Relaxed point defects in SrBaO2 (R-3m)

Each is one defect in a periodic cell, named by the atoms that it adds and removes. Nearby atoms may have rearranged, and its site needn't be the most stable one. Unless it was free, the lattice is the bulk crystal's, which may come from another functional.

O in place of one Sr atom (Ba12O25Sr11, charge -3, atomic moments summing to 0.9 μB), loosely relaxed in r2SCAN:
48
Lattice="-7.551 2.1798 -6.2068 -1.8878 -7.6293 -6.2068 -9.4388 1.0899 6.2068" pbc="T T T"
Ba -9.481 -3.327 -9.392
O -5.648 -5.469 -7.658
O -9.424 -5.441 -7.67
O -11.359 -2.213 -7.675
O -7.563 -2.172 -7.681
Sr -9.339 -0.88 -6.313
Sr -11.295 -4.358 -6.165
Sr -3.78 -4.373 -6.183
Sr -7.613 -4.344 -6.187
Sr -15.04 -4.359 -6.094
O -11.212 0.052 -4.867
O -7.624 -6.542 -4.759
O -5.784 -3.324 -4.825
O -13.141 -3.218 -4.76
O -9.453 -3.329 -4.741
O -4.029 -6.395 -4.609
O -16.787 -3.119 -4.565
O -7.524 -0.261 -4.559
Ba -3.938 -2.238 -3.234
Ba -11.259 -2.113 -3.174
Ba -13.092 1.036 -3.164
Ba -9.341 1.147 -3.237
Ba -5.67 1.11 -3.191
Ba -5.802 -5.476 -3.054
Ba -7.637 -2.283 -3.064
Ba -14.995 -2.2 -3.017
Ba -13.069 -5.59 -2.835
Ba -9.629 -5.628 -2.774
O -2.391 -1.219 -1.62
O -11.322 -3.976 -1.508
O -14.56 2.075 -1.514
O -5.749 -1.082 -1.434
O -13.204 -1.047 -1.368
O -9.439 -1.021 -1.419
O -11.203 2.17 -1.43
O -7.607 -4.387 -1.306
Sr -15.174 0.174 -0.056
Sr -9.469 -3.326 0.04
Sr -5.634 -3.256 -0.02
Sr -11.334 0.041 -0.014
Sr -7.56 0.021 -0.002
Sr -3.813 0.036 -0.02
O -7.476 -2.162 1.439
O -9.454 1.064 1.436
O -11.367 -2.192 1.46
O -13.206 1.115 1.488
Ba -9.441 -1.179 3.024
O -9.545 0.432 4.93

Ba in place of one O atom (Ba13O23Sr12, charge +4), relaxed in r2SCAN:
48
Lattice="-7.551 2.1798 -6.2068 -1.8878 -7.6293 -6.2068 -9.4388 1.0899 6.2068" pbc="T T T"
Ba -9.467 -3.12 -9.491
O -5.665 -5.468 -7.652
O -11.373 -2.285 -7.666
O -7.564 -2.166 -7.65
Ba -9.353 -5.412 -6.62
Sr -9.434 -1.166 -6.262
Sr -15.237 -4.312 -6.227
Sr -11.929 -4.127 -6.122
Sr -6.891 -3.973 -6.137
O -7.711 -6.396 -5.072
O -9.39 -3.481 -5.083
O -11.33 -0.001 -4.795
O -3.788 -6.526 -4.748
O -17.098 -3.329 -4.749
O -13.379 -3.18 -4.681
O -5.4 -3.112 -4.701
O -7.549 -0.019 -4.747
Ba -9.569 1.018 -3.321
Ba -5.552 0.997 -3.288
Ba -5.683 -5.452 -3.153
Ba -9.445 -5.447 -3.075
Ba -15.144 -2.205 -3.112
Ba -11.346 -2.175 -3.08
Ba -7.567 -2.196 -3.149
Ba -13.222 1.07 -3.081
Ba -13.212 -5.446 -3.026
Ba -3.742 -2.163 -3.021
O -11.305 -4.359 -1.483
O -7.548 -4.355 -1.465
O -13.163 -1.062 -1.479
O -9.425 -1.116 -1.509
O -5.779 -1.072 -1.46
O -1.869 -1.074 -1.458
O -15.09 2.205 -1.486
O -11.345 2.21 -1.509
Sr -3.845 0.047 -0.052
Sr -9.467 -3.412 -0.022
Sr -5.669 -3.272 -0.011
Sr -13.05 -3.226 -0.023
Sr -11.276 0.034 -0.045
Sr -0.068 -0.041 -0.004
Sr -14.981 0.127 -0.029
Sr -7.655 -0.647 0.084
O -9.227 1.211 1.079
O -11.247 -2.185 1.436
O -13.182 1.165 1.438
O -7.559 -2.371 1.529
Ba -9.439 -1.088 3.184

Ba in place of one O atom (Ba13O23Sr12, charge -2), loosely relaxed in r2SCAN:
48
Lattice="-7.551 2.1798 -6.2068 -1.8878 -7.6293 -6.2068 -9.4388 1.0899 6.2068" pbc="T T T"
Ba -9.434 -3.164 -9.444
Ba -9.431 -5.445 -7.578
O -5.573 -5.412 -7.561
O -11.402 -2.101 -7.576
O -7.472 -2.117 -7.566
Sr -15.157 -4.342 -6.233
Sr -13.22 -1.093 -6.181
Sr -9.435 -1.14 -6.222
Sr -7.572 2.169 -6.167
Sr -11.583 -4.238 -6.06
Sr -7.27 -4.194 -6.039
O -3.826 -6.505 -4.882
O -16.977 -3.26 -4.903
O -7.547 -0.056 -4.879
O -9.453 -3.249 -4.752
O -11.368 -0.025 -4.799
O -7.54 -6.559 -4.749
O -13.293 -3.263 -4.723
O -5.579 -3.221 -4.718
Ba -9.407 -5.43 -3.162
Ba -9.528 1.04 -3.242
Ba -5.567 1.044 -3.237
Ba -15.21 -2.246 -3.068
Ba -11.332 -2.156 -3.058
Ba -3.777 -2.178 -3.059
Ba -7.554 -2.06 -3.053
Ba -13.194 1.077 -3.061
Ba -13.235 -5.453 -3.045
Ba -5.562 -5.512 -3.05
O -11.319 -4.356 -1.456
O -7.525 -4.342 -1.464
O -15.094 2.185 -1.455
O -9.469 -1.184 -1.372
O -5.636 -1.195 -1.369
O -13.213 -1.086 -1.448
O -1.887 -1.087 -1.438
O -11.421 2.198 -1.373
Sr -13.156 -3.255 -0.005
Sr -9.454 -3.328 -0.027
Sr -15.064 0.043 -0.003
Sr -11.292 0.02 0.013
Sr -3.82 0.027 -0.014
Sr -7.572 -0.283 0.148
O -11.313 -2.136 1.4
O -13.17 1.082 1.396
O -7.586 -2.25 1.486
O -9.471 1.071 1.51
Ba -9.453 -1.102 3.167

Ba in place of one O atom (Ba13O23Sr12, charge +3, atomic moments summing to 0.3 μB), relaxed in r2SCAN:
48
Lattice="-7.551 2.1798 -6.2068 -1.8878 -7.6293 -6.2068 -9.4388 1.0899 6.2068" pbc="T T T"
Ba -9.463 -3.18 -9.41
O -5.581 -5.483 -7.718
O -11.361 -2.2 -7.688
O -7.529 -2.072 -7.731
Sr -11.92 -4.15 -6.361
Sr -6.841 -3.926 -6.448
Sr -9.437 -1.095 -6.288
Sr -15.201 -4.368 -6.173
Sr -7.645 2.124 -6.155
Ba -9.306 -5.395 -5.86
O -7.494 -6.562 -4.806
O -3.785 -6.538 -4.757
O -17.06 -3.304 -4.782
O -13.328 -3.24 -4.796
O -9.406 -3.222 -4.841
O -5.497 -3.166 -4.771
O -11.341 -0.019 -4.798
O -7.562 -0.009 -4.755
Ba -9.554 1.033 -3.256
Ba -5.692 -5.422 -3.249
Ba -15.078 -2.172 -3.239
Ba -11.345 -2.207 -3.162
Ba -7.544 -2.219 -3.249
Ba -5.602 1.032 -3.21
Ba -13.24 1.082 -3.162
Ba -13.172 -5.465 -3.112
Ba -3.734 -2.155 -3.111
Ba -9.42 -5.434 -2.698
O -9.51 -1.192 -1.546
O -13.251 -1.113 -1.465
O -5.702 -1.1 -1.482
O -1.875 -1.073 -1.475
O -11.447 2.181 -1.538
O -11.326 -4.382 -1.421
O -7.53 -4.34 -1.409
O -15.113 2.199 -1.425
Sr -7.679 -0.647 -0.161
Sr -5.636 -3.253 -0.073
Sr -11.347 -0.011 -0.078
Sr -3.79 0.008 -0.067
Sr -9.505 -3.356 0.032
Sr -13.051 -3.254 -0.045
Sr -15.007 0.15 -0.044
O -9.391 1.116 1.218
O -7.589 -2.301 1.421
O -11.274 -2.178 1.423
O -13.187 1.139 1.422
Ba -9.435 -1.035 3.096

Ba in place of one O atom (Ba13O23Sr12, charge -1, atomic moments summing to 0.6 μB), loosely relaxed in r2SCAN:
48
Lattice="-7.551 2.1798 -6.2068 -1.8878 -7.6293 -6.2068 -9.4388 1.0899 6.2068" pbc="T T T"
Ba -9.425 -3.151 -9.458
O -5.554 -5.421 -7.572
O -11.373 -2.16 -7.583
O -7.472 -2.096 -7.572
Ba -9.435 -5.447 -7.532
Sr -15.172 -4.331 -6.236
Sr -13.23 -1.098 -6.19
Sr -9.436 -1.138 -6.217
Sr -7.581 2.164 -6.175
Sr -11.635 -4.213 -6.036
Sr -7.25 -4.184 -6.041
O -3.823 -6.509 -4.875
O -17.006 -3.279 -4.855
O -7.55 -0.052 -4.872
O -7.55 -6.555 -4.768
O -9.453 -3.262 -4.771
O -11.385 -0.033 -4.815
O -13.313 -3.25 -4.712
O -5.565 -3.212 -4.716
Ba -5.551 1.044 -3.254
Ba -9.402 -5.428 -3.175
Ba -9.556 1.023 -3.246
Ba -5.572 -5.513 -3.066
Ba -15.198 -2.235 -3.053
Ba -3.776 -2.179 -3.053
Ba -7.561 -2.069 -3.067
Ba -13.223 -5.456 -3.028
Ba -11.326 -2.148 -3.05
Ba -13.187 1.075 -3.049
O -11.311 -4.36 -1.457
O -7.526 -4.343 -1.454
O -1.885 -1.086 -1.456
O -15.096 2.194 -1.458
O -9.465 -1.196 -1.367
O -13.204 -1.083 -1.445
O -5.673 -1.138 -1.378
O -11.429 2.208 -1.369
Sr -13.148 -3.255 -0.005
Sr -9.45 -3.345 -0.028
Sr -11.29 0.021 -0.002
Sr -3.818 0.028 -0.011
Sr -15.057 0.051 -0.004
Sr -7.579 -0.34 0.17
O -11.309 -2.14 1.422
O -13.171 1.088 1.419
O -9.409 1.108 1.414
O -7.583 -2.273 1.496
Ba -9.45 -1.094 3.182

Sr in place of one O atom (Ba12O23Sr13, charge +2), relaxed in r2SCAN:
48
Lattice="-7.551 2.1798 -6.2068 -1.8878 -7.6293 -6.2068 -9.4388 1.0899 6.2068" pbc="T T T"
Ba -9.475 -3.222 -9.405
O -5.537 -5.445 -7.727
O -11.376 -2.156 -7.726
O -7.483 -2.07 -7.729
Sr -7.043 -4.064 -6.465
Sr -11.799 -4.154 -6.412
Sr -9.438 -1.101 -6.298
Sr -15.15 -4.396 -6.156
Sr -7.654 2.121 -6.152
Sr -9.393 -5.423 -5.573
O -7.521 -6.542 -4.853
O -9.426 -3.241 -4.856
O -3.8 -6.542 -4.768
O -17.037 -3.293 -4.799
O -13.282 -3.255 -4.812
O -5.564 -3.21 -4.834
O -11.362 -0.019 -4.787
O -7.567 -0.019 -4.767
Ba -5.715 -5.419 -3.258
Ba -7.554 -2.241 -3.259
Ba -15.076 -2.165 -3.236
Ba -11.338 -2.203 -3.17
Ba -5.639 1.037 -3.203
Ba -13.24 1.093 -3.17
Ba -9.512 1.05 -3.242
Ba -13.169 -5.46 -3.134
Ba -3.743 -2.159 -3.147
Ba -9.424 -5.438 -2.585
O -9.472 -1.21 -1.546
O -13.199 -1.082 -1.494
O -5.672 -1.141 -1.522
O -1.879 -1.082 -1.474
O -11.448 2.213 -1.545
O -11.338 -4.369 -1.398
O -7.511 -4.337 -1.4
O -15.117 2.177 -1.399
Sr -7.614 -0.514 -0.205
Sr -5.637 -3.252 -0.082
Sr -13.101 -3.241 -0.062
Sr -11.323 0.004 -0.089
Sr -3.788 0.007 -0.09
Sr -15.021 0.087 -0.061
Sr -9.495 -3.291 0.049
O -9.414 1.105 1.301
O -7.573 -2.244 1.396
O -11.273 -2.149 1.416
O -13.159 1.123 1.415
Ba -9.427 -1.042 3.073

Sr in place of one O atom (Ba12O23Sr13, charge +4), loosely relaxed in r2SCAN:
48
Lattice="-7.551 2.1798 -6.2068 -1.8878 -7.6293 -6.2068 -9.4388 1.0899 6.2068" pbc="T T T"
Ba -9.465 -3.176 -9.418
O -5.624 -5.474 -7.66
O -11.377 -2.253 -7.664
O -7.551 -2.135 -7.668
Sr -9.351 -5.399 -6.166
Sr -15.221 -4.333 -6.181
Sr -11.907 -4.133 -6.197
Sr -6.91 -3.984 -6.231
Sr -9.434 -1.141 -6.247
Sr -7.631 2.131 -6.151
O -7.668 -6.399 -5.003
O -9.379 -3.439 -5.007
O -3.798 -6.534 -4.725
O -17.077 -3.317 -4.725
O -13.35 -3.205 -4.714
O -5.452 -3.146 -4.723
O -11.304 0.008 -4.741
O -7.557 -0.018 -4.718
Ba -9.544 1.031 -3.26
Ba -5.712 -5.457 -3.167
Ba -7.586 -2.221 -3.172
Ba -5.593 1.028 -3.211
Ba -15.109 -2.187 -3.127
Ba -11.336 -2.203 -3.084
Ba -13.24 1.091 -3.093
Ba -13.202 -5.463 -3.044
Ba -3.742 -2.162 -3.033
Ba -9.449 -5.453 -2.881
O -13.155 -1.052 -1.469
O -9.457 -1.131 -1.487
O -5.755 -1.096 -1.463
O -11.378 2.182 -1.487
O -11.318 -4.372 -1.437
O -7.555 -4.36 -1.423
O -1.868 -1.075 -1.445
O -15.101 2.196 -1.437
Sr -9.48 -3.388 0.02
Sr -5.658 -3.263 -0.016
Sr -13.055 -3.232 -0.01
Sr -7.642 -0.617 0.011
Sr -11.293 0.016 -0.019
Sr -3.828 0.022 -0.039
Sr -15 0.12 -0.011
O -9.232 1.21 1.117
O -7.57 -2.332 1.493
O -11.266 -2.233 1.495
O -13.237 1.167 1.492
Ba -9.443 -1.066 3.172

Sr in place of one O atom (Ba12O23Sr13, charge -2), loosely relaxed in r2SCAN:
48
Lattice="-7.551 2.1798 -6.2068 -1.8878 -7.6293 -6.2068 -9.4388 1.0899 6.2068" pbc="T T T"
Ba -9.439 -3.221 -9.378
Sr -9.425 -5.444 -7.56
O -11.406 -2.099 -7.56
O -7.475 -2.106 -7.55
O -5.562 -5.419 -7.549
Sr -15.166 -4.353 -6.205
Sr -13.229 -1.099 -6.173
Sr -9.44 -1.117 -6.212
Sr -7.566 2.172 -6.16
Sr -11.573 -4.248 -6.085
Sr -7.275 -4.2 -6.063
O -3.817 -6.512 -4.868
O -16.984 -3.266 -4.884
O -7.548 -0.047 -4.87
O -7.598 -6.529 -4.839
O -9.453 -3.315 -4.842
O -11.347 -0.011 -4.778
O -13.279 -3.265 -4.729
O -5.593 -3.225 -4.729
Ba -9.408 -5.43 -3.16
Ba -9.471 1.068 -3.183
Ba -5.63 1.069 -3.166
Ba -13.249 -5.448 -3.053
Ba -15.223 -2.249 -3.059
Ba -3.781 -2.182 -3.054
Ba -11.318 -2.14 -3.066
Ba -13.177 1.076 -3.063
Ba -5.551 -5.507 -3.044
Ba -7.548 -2.051 -3.043
O -11.316 -4.351 -1.461
O -7.533 -4.347 -1.456
O -13.198 -1.082 -1.45
O -15.092 2.188 -1.463
O -9.477 -1.187 -1.354
O -5.633 -1.2 -1.352
O -1.876 -1.08 -1.446
O -11.426 2.194 -1.358
Sr -13.143 -3.263 0.016
Sr -9.466 -3.33 0.005
Sr -11.3 0.019 0.006
Sr -3.801 0.016 -0.006
Sr -15.06 0.06 0.011
Sr -7.576 -0.272 0.119
O -11.322 -2.147 1.433
O -13.188 1.082 1.431
O -9.435 1.089 1.449
O -7.579 -2.234 1.481
Ba -9.458 -1.122 3.159

Sr in place of one O atom (Ba12O23Sr13, charge +3, atomic moments summing to 0.3 μB), loosely relaxed in r2SCAN:
48
Lattice="-7.551 2.1798 -6.2068 -1.8878 -7.6293 -6.2068 -9.4388 1.0899 6.2068" pbc="T T T"
Ba -9.457 -3.194 -9.412
O -5.578 -5.454 -7.727
O -11.371 -2.184 -7.717
O -7.516 -2.1 -7.725
Sr -11.848 -4.131 -6.359
Sr -6.989 -4.033 -6.405
Sr -9.438 -1.105 -6.284
Sr -15.178 -4.374 -6.172
Sr -7.644 2.132 -6.156
Sr -9.386 -5.419 -5.728
O -7.562 -6.506 -4.901
O -9.417 -3.298 -4.9
O -3.796 -6.543 -4.754
O -17.047 -3.303 -4.771
O -13.303 -3.242 -4.797
O -5.532 -3.192 -4.822
O -11.332 0.001 -4.794
O -7.562 -0.01 -4.757
Ba -5.711 -5.429 -3.251
Ba -7.56 -2.225 -3.253
Ba -15.068 -2.156 -3.212
Ba -11.329 -2.198 -3.162
Ba -9.532 1.034 -3.238
Ba -5.61 1.036 -3.201
Ba -13.238 1.097 -3.158
Ba -13.17 -5.47 -3.116
Ba -3.747 -2.16 -3.136
Ba -9.427 -5.443 -2.678
O -9.472 -1.178 -1.528
O -13.19 -1.079 -1.5
O -5.692 -1.127 -1.509
O -1.876 -1.086 -1.475
O -11.42 2.197 -1.532
O -11.321 -4.37 -1.424
O -7.533 -4.345 -1.415
O -15.112 2.19 -1.423
Sr -7.617 -0.563 -0.151
Sr -5.643 -3.258 -0.073
Sr -13.081 -3.247 -0.056
Sr -11.333 0 -0.068
Sr -3.787 0.011 -0.085
Sr -15.014 0.103 -0.058
Sr -9.491 -3.327 0.04
O -9.372 1.129 1.241
O -7.571 -2.268 1.409
O -11.279 -2.183 1.431
O -13.197 1.138 1.431
Ba -9.432 -1.039 3.088

Sr in place of one O atom (Ba12O23Sr13, charge -1, atomic moments summing to 0.5 μB), loosely relaxed in r2SCAN:
48
Lattice="-7.551 2.1798 -6.2068 -1.8878 -7.6293 -6.2068 -9.4388 1.0899 6.2068" pbc="T T T"
Ba -9.431 -3.209 -9.385
O -5.545 -5.421 -7.564
O -11.386 -2.143 -7.579
O -7.47 -2.087 -7.562
Sr -9.442 -5.452 -7.494
Sr -15.182 -4.34 -6.211
Sr -13.23 -1.101 -6.18
Sr -9.436 -1.123 -6.207
Sr -7.58 2.168 -6.168
Sr -11.635 -4.205 -6.056
Sr -7.248 -4.182 -6.051
O -7.617 -6.516 -4.882
O -3.819 -6.511 -4.852
O -9.452 -3.338 -4.877
O -7.548 -0.048 -4.857
O -17.008 -3.283 -4.835
O -11.356 -0.013 -4.791
O -13.308 -3.247 -4.71
O -5.57 -3.214 -4.719
Ba -9.409 -5.434 -3.183
Ba -9.484 1.057 -3.185
Ba -5.613 1.063 -3.178
Ba -5.576 -5.508 -3.056
Ba -3.78 -2.181 -3.055
Ba -11.314 -2.136 -3.061
Ba -7.56 -2.069 -3.057
Ba -13.173 1.079 -3.055
Ba -13.242 -5.456 -3.031
Ba -15.191 -2.227 -3.045
O -11.308 -4.356 -1.465
O -7.536 -4.347 -1.45
O -1.88 -1.086 -1.452
O -15.094 2.197 -1.464
O -5.66 -1.161 -1.37
O -13.179 -1.072 -1.446
O -11.434 2.201 -1.354
O -9.476 -1.201 -1.349
Sr -9.465 -3.352 0.002
Sr -13.136 -3.265 0.014
Sr -11.295 0.021 0.008
Sr -3.8 0.023 -0.006
Sr -15.056 0.065 0.01
Sr -7.575 -0.344 0.147
O -9.366 1.132 1.325
O -7.574 -2.268 1.496
O -11.315 -2.167 1.453
O -13.201 1.099 1.452
Ba -9.456 -1.112 3.176
